Relaxed surfaces of ThS (Fm-3m)

Miller indices refer to the conventional cell with roughly a = 5.7 Å. A slab's termination, or an adsorbate's site, needn't be the most stable one. Unless it was free, the lattice is the bulk crystal's, which may come from another functional.

A (100) slab (3 S and 3 Th atoms), relaxed in RPBE:
6
Lattice="4.0636 0 0 0 4.0636 0 0 0 21.3668" pbc="T T F"
S 2.032 2.032 7.633
Th 0 0 7.962
S 0 0 10.683
Th 2.032 2.032 10.683
Th 0 0 13.405
S 2.032 2.032 13.734

A (100) slab with N added as an adsorbate (1 N, 6 S and 6 Th atoms), relaxed in RPBE with the first 8 atoms held:
13
Lattice="4.0636 4.0636 0 -4.0636 4.0636 0 0 0 21.3668" pbc="T T F"
S -2.032 2.032 6.383
S 2.032 2.032 6.383
Th 0 0 6.712
Th 0 4.064 6.712
S 0 0 9.433
Th -2.032 2.032 9.433
Th 2.032 2.032 9.433
S 0 4.064 9.433
S -1.689 2.032 12.206
S 1.689 2.032 12.206
Th 0 4.39 12.466
Th 0 7.801 12.466
N 0 6.095 13.741

A (100) slab (6 S and 6 Th atoms), relaxed in RPBE with the first 8 atoms held:
12
Lattice="4.0636 4.0636 0 -4.0636 4.0636 0 0 0 21.3668" pbc="T T F"
S -2.032 2.032 6.383
S 2.032 2.032 6.383
Th 0 0 6.712
Th 0 4.064 6.712
S 0 0 9.433
Th -2.032 2.032 9.433
Th 2.032 2.032 9.433
S 0 4.064 9.433
Th 0 0 12.158
Th 0 4.064 12.158
S -2.032 2.032 12.477
S 2.032 2.032 12.477
